Relaxed structures from a DFT study of an adlayer of atomic Si on Si-terminated hexagonal MoSi2(10-11)

They can include metastable forms and reference structures, such as a clean host or a free molecule. Learned potentials proposed many of the starting structures, and made any amorphous part.

A slab (Mo18Si43), relaxed in rev-vdW-DF2 with the first 27 atoms held:
61
Lattice="10.3614 0 0 -1.1248 10.3002 0 0 0 22.5" pbc="T T F"
Si 4.466 0.665 6
Si 9.451 2.389 6.018
Si 7.545 4.098 6
Si 2.169 5.822 6.018
Si 0.262 7.532 6
Si 5.248 9.255 6.018
Si 1.502 1.751 6.596
Si 4.58 5.184 6.596
Si 7.659 8.617 6.596
Si 7.383 1.099 7.139
Mo 5.476 2.832 7.148
Si 0.1 4.532 7.139
Mo 8.555 6.265 7.148
Si 3.179 7.965 7.139
Mo 1.273 9.699 7.148
Mo 9.818 0.487 7.717
Mo 2.536 3.92 7.717
Mo 5.614 7.354 7.717
Si 3.408 1.566 8.296
Mo 8.417 3.292 8.287
Si 6.487 4.999 8.296
Mo 1.134 6.726 8.287
Si -0.796 8.433 8.296
Mo 4.213 10.159 8.287
Si 0.491 2.657 8.839
Si 3.57 6.09 8.839
Si 6.649 9.524 8.839
Si 1.387 0.37 9.386
Si 6.367 2.093 9.431
Si 4.484 3.793 9.363
Si 9.435 5.537 9.428
Si 7.55 7.237 9.363
Si 2.155 8.992 9.422
Si 8.772 1.48 10.082
Si 1.455 4.9 10.067
Si 4.55 8.349 10.083
Mo 2.347 2.562 10.482
Mo 5.398 5.992 10.514
Mo 8.513 9.419 10.469
Si 4.287 0.825 10.618
Si 7.364 4.269 10.591
Si 0.065 7.688 10.602
Mo 2.487 7.054 11.08
Mo 6.725 0.173 11.186
Mo 9.805 3.603 11.197
Mo 5.278 3.037 11.617
Mo 8.333 6.498 11.608
Mo 1.076 9.915 11.633
Si 3.399 4.67 11.718
Si 0.314 1.248 11.822
Si 6.501 8.152 11.758
Si 7.68 2.4 12.241
Si 0.322 5.833 12.266
Si 3.476 9.22 12.273
Si 3.236 1.729 12.838
Si 6.346 5.177 12.822
Si 9.39 8.604 12.831
Si 7.648 10.28 12.831
Si 1.495 3.428 12.851
Si 4.389 6.9 12.906
Si 2.283 5.766 13.653

A slab (Mo18Si43), relaxed in rev-vdW-DF2 with the first 27 atoms held:
61
Lattice="10.3614 0 0 -1.1248 10.3002 0 0 0 22.5" pbc="T T F"
Si 4.466 0.665 6
Si 9.451 2.389 6.018
Si 7.545 4.098 6
Si 2.169 5.822 6.018
Si 0.262 7.532 6
Si 5.248 9.255 6.018
Si 1.502 1.751 6.596
Si 4.58 5.184 6.596
Si 7.659 8.617 6.596
Si 7.383 1.099 7.139
Mo 5.476 2.832 7.148
Si 0.1 4.532 7.139
Mo 8.555 6.265 7.148
Si 3.179 7.965 7.139
Mo 1.273 9.699 7.148
Mo 9.818 0.487 7.717
Mo 2.536 3.92 7.717
Mo 5.614 7.354 7.717
Si 3.408 1.566 8.296
Mo 8.417 3.292 8.287
Si 6.487 4.999 8.296
Mo 1.134 6.726 8.287
Si -0.796 8.433 8.296
Mo 4.213 10.159 8.287
Si 0.491 2.657 8.839
Si 3.57 6.09 8.839
Si 6.649 9.524 8.839
Si 1.384 0.369 9.395
Si 6.368 2.096 9.432
Si 4.471 3.801 9.378
Si 9.444 5.52 9.418
Si 7.556 7.239 9.366
Si 2.16 8.981 9.428
Si 8.786 1.482 10.092
Si 1.493 4.901 10.082
Si 4.568 8.356 10.067
Mo 2.341 2.549 10.493
Mo 5.407 6.001 10.497
Mo 8.532 9.414 10.469
Si 4.291 0.83 10.614
Si 7.348 4.274 10.58
Si 0.057 7.65 10.567
Mo 2.495 7.074 11.103
Mo 6.751 0.187 11.191
Mo 9.783 3.625 11.17
Mo 5.257 3.056 11.617
Mo 8.335 6.48 11.606
Mo 1.106 9.854 11.681
Si 6.455 8.112 11.797
Si 0.381 1.294 11.878
Si 3.392 4.73 11.867
Si 7.66 2.441 12.228
Si 0.394 5.774 12.282
Si 3.554 9.236 12.26
Si 8.849 0.076 12.821
Si 3.198 1.745 12.849
Si 6.304 5.191 12.831
Si 9.243 8.556 12.808
Si 1.507 3.5 12.864
Si 4.46 6.895 12.895
Si 1.323 7.814 13.396

A slab (Mo18Si46), relaxed in rev-vdW-DF2 with the first 27 atoms held:
64
Lattice="10.3614 0 0 -1.1248 10.3002 0 0 0 22.5" pbc="T T F"
Si 4.466 0.665 6
Si 9.451 2.389 6.018
Si 7.545 4.098 6
Si 2.169 5.822 6.018
Si 0.262 7.532 6
Si 5.248 9.255 6.018
Si 1.502 1.751 6.596
Si 4.58 5.184 6.596
Si 7.659 8.617 6.596
Si 7.383 1.099 7.139
Mo 5.476 2.832 7.148
Si 0.1 4.532 7.139
Mo 8.555 6.265 7.148
Si 3.179 7.965 7.139
Mo 1.273 9.699 7.148
Mo 9.818 0.487 7.717
Mo 2.536 3.92 7.717
Mo 5.614 7.354 7.717
Si 3.408 1.566 8.296
Mo 8.417 3.292 8.287
Si 6.487 4.999 8.296
Mo 1.134 6.726 8.287
Si -0.796 8.433 8.296
Mo 4.213 10.159 8.287
Si 0.491 2.657 8.839
Si 3.57 6.09 8.839
Si 6.649 9.524 8.839
Si 7.552 7.23 9.342
Si 1.396 0.361 9.367
Si 6.354 2.092 9.41
Si 4.477 3.785 9.36
Si 9.44 5.537 9.428
Si 2.156 8.975 9.422
Si 1.471 4.899 10.047
Si 4.546 8.327 10.045
Si 8.748 1.474 10.067
Mo 2.329 2.55 10.506
Mo 5.462 5.974 10.517
Mo 8.493 9.41 10.501
Si 4.27 0.812 10.606
Si 7.342 4.213 10.592
Si 0.087 7.709 10.609
Mo 6.721 0.166 11.119
Mo 2.555 7.037 11.119
Mo 9.79 3.629 11.175
Mo 5.26 3.02 11.609
Mo 8.386 6.469 11.642
Mo 1.068 9.923 11.617
Si 0.31 1.231 11.72
Si 3.389 4.642 11.725
Si 6.487 8.093 11.704
Si 0.446 5.86 12.24
Si 7.605 2.315 12.289
Si 3.415 9.264 12.271
Si 3.255 1.707 12.859
Si 1.477 3.41 12.909
Si 6.134 5.068 12.902
Si 4.533 6.897 12.891
Si 9.407 8.648 12.873
Si 7.544 10.248 12.899
Si 8.657 4.808 13.475
Si 2.319 5.705 13.743
Si 5.353 9.176 13.715
Si 9.517 2.535 13.825

A slab (Mo18Si46), relaxed in rev-vdW-DF2 with the first 27 atoms held:
64
Lattice="10.3614 0 0 -1.1248 10.3002 0 0 0 22.5" pbc="T T F"
Si 4.466 0.665 6
Si 9.451 2.389 6.018
Si 7.545 4.098 6
Si 2.169 5.822 6.018
Si 0.262 7.532 6
Si 5.248 9.255 6.018
Si 1.502 1.751 6.596
Si 4.58 5.184 6.596
Si 7.659 8.617 6.596
Si 7.383 1.099 7.139
Mo 5.476 2.832 7.148
Si 0.1 4.532 7.139
Mo 8.555 6.265 7.148
Si 3.179 7.965 7.139
Mo 1.273 9.699 7.148
Mo 9.818 0.487 7.717
Mo 2.536 3.92 7.717
Mo 5.614 7.354 7.717
Si 3.408 1.566 8.296
Mo 8.417 3.292 8.287
Si 6.487 4.999 8.296
Mo 1.134 6.726 8.287
Si -0.796 8.433 8.296
Mo 4.213 10.159 8.287
Si 0.491 2.657 8.839
Si 3.57 6.09 8.839
Si 6.649 9.524 8.839
Si 4.477 3.801 9.328
Si 1.381 0.365 9.365
Si 6.368 2.109 9.433
Si 9.432 5.533 9.422
Si 7.549 7.226 9.367
Si 2.14 8.966 9.408
Si 1.475 4.892 10.04
Si 8.752 1.468 10.059
Si 4.537 8.347 10.072
Mo 2.409 2.547 10.505
Mo 5.414 5.979 10.513
Mo 8.459 9.417 10.513
Si 4.244 0.781 10.588
Si 7.372 4.241 10.626
Si 0.055 7.682 10.593
Mo 9.865 3.607 11.133
Mo 2.518 7.035 11.102
Mo 6.667 0.229 11.189
Mo 5.297 3.034 11.605
Mo 8.326 6.49 11.613
Mo 1.011 9.903 11.6
Si 3.396 4.654 11.701
Si 6.467 8.148 11.729
Si 0.254 1.239 11.81
Si 0.33 5.841 12.256
Si 3.33 9.16 12.267
Si 7.892 2.423 12.367
Si 1.469 3.457 12.848
Si 9.383 8.575 12.845
Si 8.725 0.029 12.928
Si 2.977 1.587 12.93
Si 6.34 5.292 12.893
Si 4.431 6.826 12.929
Si 5.357 1.365 13.499
Si 2.275 5.744 13.696
Si 5.232 9.367 13.791
Si 6.618 3.27 14.153

A slab (Mo18Si46), relaxed in rev-vdW-DF2 with the first 27 atoms held:
64
Lattice="10.3614 0 0 -1.1248 10.3002 0 0 0 22.5" pbc="T T F"
Si 4.466 0.665 6
Si 9.451 2.389 6.018
Si 7.545 4.098 6
Si 2.169 5.822 6.018
Si 0.262 7.532 6
Si 5.248 9.255 6.018
Si 1.502 1.751 6.596
Si 4.58 5.184 6.596
Si 7.659 8.617 6.596
Si 7.383 1.099 7.139
Mo 5.476 2.832 7.148
Si 0.1 4.532 7.139
Mo 8.555 6.265 7.148
Si 3.179 7.965 7.139
Mo 1.273 9.699 7.148
Mo 9.818 0.487 7.717
Mo 2.536 3.92 7.717
Mo 5.614 7.354 7.717
Si 3.408 1.566 8.296
Mo 8.417 3.292 8.287
Si 6.487 4.999 8.296
Mo 1.134 6.726 8.287
Si -0.796 8.433 8.296
Mo 4.213 10.159 8.287
Si 0.491 2.657 8.839
Si 3.57 6.09 8.839
Si 6.649 9.524 8.839
Si 1.4 0.357 9.368
Si 6.377 2.092 9.405
Si 4.486 3.782 9.356
Si 9.43 5.542 9.423
Si 7.556 7.219 9.371
Si 2.155 8.976 9.423
Si 1.445 4.904 10.028
Si 8.748 1.468 10.056
Si 4.542 8.332 10.056
Mo 2.35 2.555 10.511
Mo 5.428 5.969 10.516
Mo 8.492 9.415 10.508
Si 4.29 0.818 10.615
Si 7.365 4.239 10.618
Si 0.079 7.698 10.616
Mo 6.734 0.173 11.121
Mo 9.815 3.6 11.103
Mo 2.518 7.04 11.121
Mo 5.269 3.049 11.63
Si 3.372 4.672 11.647
Mo 8.366 6.468 11.627
Mo 1.078 9.92 11.626
Si 0.303 1.205 11.718
Si 6.493 8.089 11.719
Si 7.63 2.38 12.28
Si 0.354 5.812 12.258
Si 3.43 9.263 12.277
Si 4.49 6.883 12.835
Si 3.185 1.753 12.862
Si 1.37 3.426 12.874
Si 6.369 5.197 12.877
Si 9.408 8.602 12.865
Si 7.594 10.276 12.899
Si 9.583 2.3 13.702
Si 2.36 5.699 13.725
Si 5.376 9.135 13.72
Si 4.429 4.017 14.001

A slab (Mo18Si46), relaxed in rev-vdW-DF2 with the first 27 atoms held:
64
Lattice="10.3614 0 0 -1.1248 10.3002 0 0 0 22.5" pbc="T T F"
Si 4.466 0.665 6
Si 9.451 2.389 6.018
Si 7.545 4.098 6
Si 2.169 5.822 6.018
Si 0.262 7.532 6
Si 5.248 9.255 6.018
Si 1.502 1.751 6.596
Si 4.58 5.184 6.596
Si 7.659 8.617 6.596
Si 7.383 1.099 7.139
Mo 5.476 2.832 7.148
Si 0.1 4.532 7.139
Mo 8.555 6.265 7.148
Si 3.179 7.965 7.139
Mo 1.273 9.699 7.148
Mo 9.818 0.487 7.717
Mo 2.536 3.92 7.717
Mo 5.614 7.354 7.717
Si 3.408 1.566 8.296
Mo 8.417 3.292 8.287
Si 6.487 4.999 8.296
Mo 1.134 6.726 8.287
Si -0.796 8.433 8.296
Mo 4.213 10.159 8.287
Si 0.491 2.657 8.839
Si 3.57 6.09 8.839
Si 6.649 9.524 8.839
Si 7.557 7.231 9.337
Si 1.395 0.354 9.371
Si 6.35 2.101 9.407
Si 4.462 3.8 9.37
Si 9.443 5.521 9.422
Si 2.156 8.963 9.427
Si 4.558 8.331 10.041
Si 8.757 1.462 10.05
Si 1.471 4.908 10.077
Mo 2.31 2.548 10.531
Mo 5.466 5.988 10.502
Mo 8.528 9.4 10.5
Si 4.272 0.834 10.602
Si 7.332 4.214 10.569
Si 0.077 7.643 10.594
Mo 6.75 0.178 11.113
Mo 9.754 3.621 11.142
Mo 2.557 7.06 11.163
Mo 5.243 3.048 11.613
Mo 8.371 6.453 11.624
Si 0.339 1.244 11.722
Si 6.483 8.088 11.712
Mo 1.099 9.872 11.674
Si 3.377 4.686 11.798
Si 7.59 2.34 12.251
Si 3.501 9.299 12.251
Si 0.524 5.784 12.393
Si 3.241 1.744 12.866
Si 6.176 5.079 12.871
Si 4.565 6.885 12.882
Si 9.276 8.548 12.87
Si 7.6 10.297 12.889
Si 1.389 3.486 12.952
Si 1.374 7.899 13.44
Si 8.748 4.859 13.512
Si 5.389 9.158 13.729
Si 9.506 2.499 13.752

A slab (Mo18Si48), relaxed in rev-vdW-DF2 with the first 27 atoms held:
66
Lattice="10.3614 0 0 -1.1248 10.3002 0 0 0 22.5" pbc="T T F"
Si 4.466 0.665 6
Si 9.451 2.389 6.018
Si 7.545 4.098 6
Si 2.169 5.822 6.018
Si 0.262 7.532 6
Si 5.248 9.255 6.018
Si 1.502 1.751 6.596
Si 4.58 5.184 6.596
Si 7.659 8.617 6.596
Si 7.383 1.099 7.139
Mo 5.476 2.832 7.148
Si 0.1 4.532 7.139
Mo 8.555 6.265 7.148
Si 3.179 7.965 7.139
Mo 1.273 9.699 7.148
Mo 9.818 0.487 7.717
Mo 2.536 3.92 7.717
Mo 5.614 7.354 7.717
Si 3.408 1.566 8.296
Mo 8.417 3.292 8.287
Si 6.487 4.999 8.296
Mo 1.134 6.726 8.287
Si -0.796 8.433 8.296
Mo 4.213 10.159 8.287
Si 0.491 2.657 8.839
Si 3.57 6.09 8.839
Si 6.649 9.524 8.839
Si 1.385 0.37 9.331
Si 4.464 3.803 9.331
Si 7.543 7.237 9.331
Si 6.352 2.088 9.41
Si 9.431 5.521 9.41
Si 2.148 8.955 9.41
Si 8.755 1.456 10.05
Si 1.473 4.889 10.051
Si 4.552 8.322 10.05
Mo 2.377 2.53 10.512
Mo 5.456 5.963 10.512
Mo 8.535 9.397 10.512
Si 4.261 0.787 10.567
Si 7.34 4.221 10.567
Si 0.057 7.654 10.567
Mo 6.731 0.204 11.194
Mo 9.809 3.638 11.195
Mo 2.527 7.071 11.194
Mo 5.259 3.034 11.613
Mo 8.338 6.467 11.613
Mo 1.056 9.9 11.613
Si 0.303 1.244 11.739
Si 3.382 4.677 11.739
Si 6.461 8.111 11.739
Si 7.654 2.389 12.277
Si 0.372 5.823 12.278
Si 3.45 9.256 12.278
Si 8.782 0.023 12.905
Si 3.093 1.635 12.893
Si 1.499 3.456 12.906
Si 6.172 5.069 12.893
Si 4.578 6.89 12.905
Si 9.251 8.502 12.893
Si 5.566 1.484 13.555
Si 8.645 4.918 13.555
Si 1.362 8.351 13.555
Si 9.462 2.591 13.868
Si 2.18 6.025 13.868
Si 5.258 9.458 13.867

A slab (Mo18Si48), relaxed in rev-vdW-DF2 with the first 27 atoms held:
66
Lattice="10.3614 0 0 -1.1248 10.3002 0 0 0 22.5" pbc="T T F"
Si 4.466 0.665 6
Si 9.451 2.389 6.018
Si 7.545 4.098 6
Si 2.169 5.822 6.018
Si 0.262 7.532 6
Si 5.248 9.255 6.018
Si 1.502 1.751 6.596
Si 4.58 5.184 6.596
Si 7.659 8.617 6.596
Si 7.383 1.099 7.139
Mo 5.476 2.832 7.148
Si 0.1 4.532 7.139
Mo 8.555 6.265 7.148
Si 3.179 7.965 7.139
Mo 1.273 9.699 7.148
Mo 9.818 0.487 7.717
Mo 2.536 3.92 7.717
Mo 5.614 7.354 7.717
Si 3.408 1.566 8.296
Mo 8.417 3.292 8.287
Si 6.487 4.999 8.296
Mo 1.134 6.726 8.287
Si -0.796 8.433 8.296
Mo 4.213 10.159 8.287
Si 0.491 2.657 8.839
Si 3.57 6.09 8.839
Si 6.649 9.524 8.839
Si 4.486 3.791 9.326
Si 1.401 0.352 9.361
Si 6.366 2.083 9.405
Si 9.427 5.548 9.407
Si 7.553 7.233 9.369
Si 2.148 8.949 9.412
Si 8.747 1.455 10.04
Si 1.444 4.884 10.011
Si 4.546 8.346 10.068
Mo 2.378 2.534 10.539
Mo 5.422 5.989 10.531
Mo 8.483 9.42 10.519
Si 4.269 0.763 10.572
Si 7.352 4.278 10.594
Si 0.081 7.689 10.594
Mo 9.79 3.614 11.08
Mo 2.53 7.001 11.144
Mo 6.71 0.242 11.239
Mo 5.267 3.044 11.638
Si 3.393 4.681 11.606
Mo 8.372 6.482 11.624
Mo 1.057 9.896 11.618
Si 0.304 1.21 11.701
Si 6.487 8.114 11.732
Si 7.704 2.45 12.242
Si 0.346 5.806 12.253
Si 3.358 9.144 12.311
Si 1.292 3.449 12.787
Si 3.177 1.605 12.921
Si 6.445 5.328 12.912
Si 4.529 6.85 12.886
Si -0.918 8.559 12.864
Si 7.691 10.255 12.925
Si 5.591 1.203 13.471
Si 9.663 2.293 13.724
Si 2.341 5.678 13.77
Si 5.31 9.12 13.799
Si 3.97 3.687 13.913
Si 6.335 3.365 14.345

A slab (Mo18Si48), relaxed in rev-vdW-DF2 with the first 27 atoms held:
66
Lattice="10.3614 0 0 -1.1248 10.3002 0 0 0 22.5" pbc="T T F"
Si 4.466 0.665 6
Si 9.451 2.389 6.018
Si 7.545 4.098 6
Si 2.169 5.822 6.018
Si 0.262 7.532 6
Si 5.248 9.255 6.018
Si 1.502 1.751 6.596
Si 4.58 5.184 6.596
Si 7.659 8.617 6.596
Si 7.383 1.099 7.139
Mo 5.476 2.832 7.148
Si 0.1 4.532 7.139
Mo 8.555 6.265 7.148
Si 3.179 7.965 7.139
Mo 1.273 9.699 7.148
Mo 9.818 0.487 7.717
Mo 2.536 3.92 7.717
Mo 5.614 7.354 7.717
Si 3.408 1.566 8.296
Mo 8.417 3.292 8.287
Si 6.487 4.999 8.296
Mo 1.134 6.726 8.287
Si -0.796 8.433 8.296
Mo 4.213 10.159 8.287
Si 0.491 2.657 8.839
Si 3.57 6.09 8.839
Si 6.649 9.524 8.839
Si 7.548 7.22 9.327
Si 1.407 0.34 9.364
Si 6.342 2.1 9.402
Si 4.474 3.788 9.359
Si 9.441 5.521 9.415
Si 2.177 8.947 9.402
Si 8.707 1.462 10.022
Si 1.472 4.884 10.036
Si 4.563 8.307 10.018
Mo 5.483 5.956 10.525
Si 0.133 7.677 10.535
Mo 8.52 9.394 10.519
Si 4.284 0.779 10.555
Mo 2.308 2.532 10.571
Si 7.333 4.196 10.599
Mo 6.727 0.159 11.108
Mo 2.585 7.023 11.124
Mo 9.76 3.671 11.207
Si 0.273 1.286 11.538
Mo 5.263 3.004 11.618
Mo 1.072 9.887 11.645
Si 3.387 4.627 11.744
Mo 8.414 6.507 11.652
Si 6.485 8.083 11.677
Si 0.452 5.86 12.234
Si 3.438 9.263 12.27
Si 7.566 2.286 12.356
Si -0.812 8.504 12.74
Si 3.374 1.619 12.78
Si 7.54 10.238 12.799
Si 1.409 3.441 12.893
Si 6.076 5.02 12.941
Si 4.547 6.879 12.878
Si 8.442 5.098 13.616
Si 2.314 5.735 13.737
Si 5.407 9.138 13.698
Si 0.493 0.445 13.756
Si 9.3 2.959 13.806
Si 0.918 2.409 15.104

A slab (Mo18Si48), relaxed in rev-vdW-DF2 with the first 27 atoms held:
66
Lattice="10.3614 0 0 -1.1248 10.3002 0 0 0 22.5" pbc="T T F"
Si 4.466 0.665 6
Si 9.451 2.389 6.018
Si 7.545 4.098 6
Si 2.169 5.822 6.018
Si 0.262 7.532 6
Si 5.248 9.255 6.018
Si 1.502 1.751 6.596
Si 4.58 5.184 6.596
Si 7.659 8.617 6.596
Si 7.383 1.099 7.139
Mo 5.476 2.832 7.148
Si 0.1 4.532 7.139
Mo 8.555 6.265 7.148
Si 3.179 7.965 7.139
Mo 1.273 9.699 7.148
Mo 9.818 0.487 7.717
Mo 2.536 3.92 7.717
Mo 5.614 7.354 7.717
Si 3.408 1.566 8.296
Mo 8.417 3.292 8.287
Si 6.487 4.999 8.296
Mo 1.134 6.726 8.287
Si -0.796 8.433 8.296
Mo 4.213 10.159 8.287
Si 0.491 2.657 8.839
Si 3.57 6.09 8.839
Si 6.649 9.524 8.839
Si 1.385 0.377 9.352
Si 6.367 2.084 9.403
Si 4.467 3.79 9.356
Si 9.431 5.535 9.408
Si 7.531 7.232 9.393
Si 2.16 8.946 9.413
Si 8.779 1.451 10.007
Si 1.495 4.898 10.048
Si 4.564 8.329 10.087
Si 4.276 0.758 10.532
Mo 2.381 2.546 10.512
Mo 8.537 9.409 10.523
Si 7.333 4.218 10.551
Mo 5.401 5.958 10.553
Si 0.05 7.677 10.571
Mo 9.793 3.643 11.108
Mo 6.748 0.215 11.161
Mo 2.478 7.075 11.169
Mo 5.307 2.981 11.611
Mo 1.051 9.952 11.635
Mo 8.34 6.418 11.667
Si 3.394 4.63 11.798
Si 0.23 1.291 11.888
Si 6.467 8.137 11.864
Si 7.822 2.38 12.238
Si 0.37 5.817 12.231
Si 3.478 9.27 12.392
Si 3.384 1.662 12.801
Si 1.353 3.361 12.835
Si 8.754 0.04 12.885
Si 6.219 5.219 12.906
Si 4.501 6.981 12.936
Si 9.249 8.477 12.907
Si 5.672 1.01 13.41
Si 8.837 4.462 13.465
Si 1.365 8.389 13.641
Si 2.224 5.836 13.776
Si 1.508 1.097 14.105
Si 6.574 3.192 14.165

A slab (Mo18Si50), relaxed in rev-vdW-DF2 with the first 27 atoms held:
68
Lattice="10.3614 0 0 -1.1248 10.3002 0 0 0 22.5" pbc="T T F"
Si 4.466 0.665 6
Si 9.451 2.389 6.018
Si 7.545 4.098 6
Si 2.169 5.822 6.018
Si 0.262 7.532 6
Si 5.248 9.255 6.018
Si 1.502 1.751 6.596
Si 4.58 5.184 6.596
Si 7.659 8.617 6.596
Si 7.383 1.099 7.139
Mo 5.476 2.832 7.148
Si 0.1 4.532 7.139
Mo 8.555 6.265 7.148
Si 3.179 7.965 7.139
Mo 1.273 9.699 7.148
Mo 9.818 0.487 7.717
Mo 2.536 3.92 7.717
Mo 5.614 7.354 7.717
Si 3.408 1.566 8.296
Mo 8.417 3.292 8.287
Si 6.487 4.999 8.296
Mo 1.134 6.726 8.287
Si -0.796 8.433 8.296
Mo 4.213 10.159 8.287
Si 0.491 2.657 8.839
Si 3.57 6.09 8.839
Si 6.649 9.524 8.839
Si 1.393 0.366 9.356
Si 6.349 2.092 9.4
Si 4.461 3.795 9.355
Si 9.432 5.53 9.408
Si 7.531 7.229 9.39
Si 2.169 8.953 9.405
Si 8.749 1.442 9.988
Si 1.499 4.898 10.048
Si 4.578 8.337 10.09
Si 7.339 4.216 10.547
Mo 5.404 5.962 10.542
Si 0.057 7.66 10.535
Si 4.272 0.762 10.559
Mo 2.358 2.523 10.553
Mo 8.533 9.404 10.562
Mo 9.804 3.651 11.132
Mo 2.499 7.079 11.144
Mo 6.728 0.238 11.16
Mo 5.308 2.99 11.598
Mo 8.346 6.407 11.644
Mo 1.053 9.924 11.643
Si 0.216 1.281 11.703
Si 3.39 4.637 11.781
Si 6.468 8.135 11.862
Si 7.792 2.388 12.252
Si 0.381 5.853 12.254
Si 3.497 9.25 12.415
Si 8.679 0.033 12.888
Si 3.244 1.692 12.921
Si 1.325 3.452 12.88
Si 6.22 5.205 12.896
Si 4.529 6.972 12.929
Si 9.356 8.369 12.963
Si 5.567 1.067 13.389
Si 8.815 4.469 13.474
Si 1.477 8.28 13.559
Si 2.284 5.886 13.764
Si 0.994 0.597 13.936
Si 6.55 3.195 14.189
Si 2.068 2.475 14.909
Si 8.502 9.505 14.908

A slab (Mo18Si50), relaxed in rev-vdW-DF2 with the first 27 atoms held:
68
Lattice="10.3614 0 0 -1.1248 10.3002 0 0 0 22.5" pbc="T T F"
Si 4.466 0.665 6
Si 9.451 2.389 6.018
Si 7.545 4.098 6
Si 2.169 5.822 6.018
Si 0.262 7.532 6
Si 5.248 9.255 6.018
Si 1.502 1.751 6.596
Si 4.58 5.184 6.596
Si 7.659 8.617 6.596
Si 7.383 1.099 7.139
Mo 5.476 2.832 7.148
Si 0.1 4.532 7.139
Mo 8.555 6.265 7.148
Si 3.179 7.965 7.139
Mo 1.273 9.699 7.148
Mo 9.818 0.487 7.717
Mo 2.536 3.92 7.717
Mo 5.614 7.354 7.717
Si 3.408 1.566 8.296
Mo 8.417 3.292 8.287
Si 6.487 4.999 8.296
Mo 1.134 6.726 8.287
Si -0.796 8.433 8.296
Mo 4.213 10.159 8.287
Si 0.491 2.657 8.839
Si 3.57 6.09 8.839
Si 6.649 9.524 8.839
Si 7.563 7.213 9.339
Si 1.376 0.364 9.356
Si 6.371 2.089 9.415
Si 4.475 3.793 9.352
Si 9.452 5.519 9.404
Si 2.144 8.961 9.404
Si 1.475 4.88 10.026
Si 4.557 8.316 10.013
Si 8.757 1.47 10.063
Mo 2.347 2.531 10.529
Mo 8.489 9.393 10.521
Si 4.265 0.806 10.565
Si 7.355 4.24 10.606
Mo 5.454 5.972 10.562
Si 0.094 7.677 10.559
Mo 9.802 3.638 11.147
Mo 2.567 7.032 11.123
Mo 6.7 0.198 11.202
Mo 5.257 3.015 11.625
Mo 8.406 6.482 11.647
Si 6.508 8.124 11.628
Mo 1.045 9.902 11.627
Si 3.361 4.647 11.706
Si 0.26 1.225 11.771
Si 0.407 5.876 12.234
Si 3.379 9.208 12.184
Si 7.632 2.38 12.298
Si -0.844 8.631 12.815
Si 8.779 0.04 12.878
Si 3.03 1.8 12.908
Si 4.515 6.871 12.928
Si 1.253 3.475 12.969
Si 6.073 4.966 12.971
Si 5.738 0.289 13.672
Si 2.283 5.718 13.716
Si 9.289 2.971 13.914
Si 8.244 5.18 13.868
Si 5.986 8.64 13.986
Si 2.108 10.014 14.152
Si 4.9 2.445 14.297
Si 8.089 7.476 14.307

A slab (Mo18Si50), relaxed in rev-vdW-DF2 with the first 27 atoms held:
68
Lattice="10.3614 0 0 -1.1248 10.3002 0 0 0 22.5" pbc="T T F"
Si 4.466 0.665 6
Si 9.451 2.389 6.018
Si 7.545 4.098 6
Si 2.169 5.822 6.018
Si 0.262 7.532 6
Si 5.248 9.255 6.018
Si 1.502 1.751 6.596
Si 4.58 5.184 6.596
Si 7.659 8.617 6.596
Si 7.383 1.099 7.139
Mo 5.476 2.832 7.148
Si 0.1 4.532 7.139
Mo 8.555 6.265 7.148
Si 3.179 7.965 7.139
Mo 1.273 9.699 7.148
Mo 9.818 0.487 7.717
Mo 2.536 3.92 7.717
Mo 5.614 7.354 7.717
Si 3.408 1.566 8.296
Mo 8.417 3.292 8.287
Si 6.487 4.999 8.296
Mo 1.134 6.726 8.287
Si -0.796 8.433 8.296
Mo 4.213 10.159 8.287
Si 0.491 2.657 8.839
Si 3.57 6.09 8.839
Si 6.649 9.524 8.839
Si 1.398 0.362 9.376
Si 6.341 2.076 9.411
Si 4.473 3.792 9.353
Si 9.435 5.54 9.397
Si 7.535 7.236 9.38
Si 2.179 8.938 9.39
Si 8.755 1.439 9.991
Si 1.506 4.851 9.99
Si 4.605 8.317 10.023
Si 7.335 4.221 10.529
Mo 5.442 5.964 10.516
Si 0.086 7.718 10.549
Si 4.255 0.766 10.555
Mo 2.354 2.513 10.583
Mo 8.531 9.417 10.56
Mo 2.542 7.01 11.106
Mo 6.687 0.206 11.219
Mo 9.777 3.674 11.17
Mo 5.303 3.017 11.63
Mo 8.345 6.43 11.65
Si 0.236 1.288 11.742
Si 3.401 4.638 11.736
Mo 1.064 9.897 11.675
Si 6.442 8.125 11.841
Si 0.433 5.868 12.088
Si 7.778 2.372 12.248
Si 3.468 9.106 12.228
Si 8.735 0.095 12.869
Si 6.162 5.202 12.883
Si 4.562 6.956 12.905
Si 3.251 1.968 12.956
Si 1.213 3.567 12.956
Si 9.24 8.603 12.974
Si 5.578 1.127 13.404
Si 8.698 4.547 13.384
Si 2.236 5.916 13.692
Si 1.257 0.387 13.926
Si 6.625 3.233 14.216
Si -0.576 6.547 14.238
Si 2.483 9.991 14.162
Si 1.875 2.524 14.966
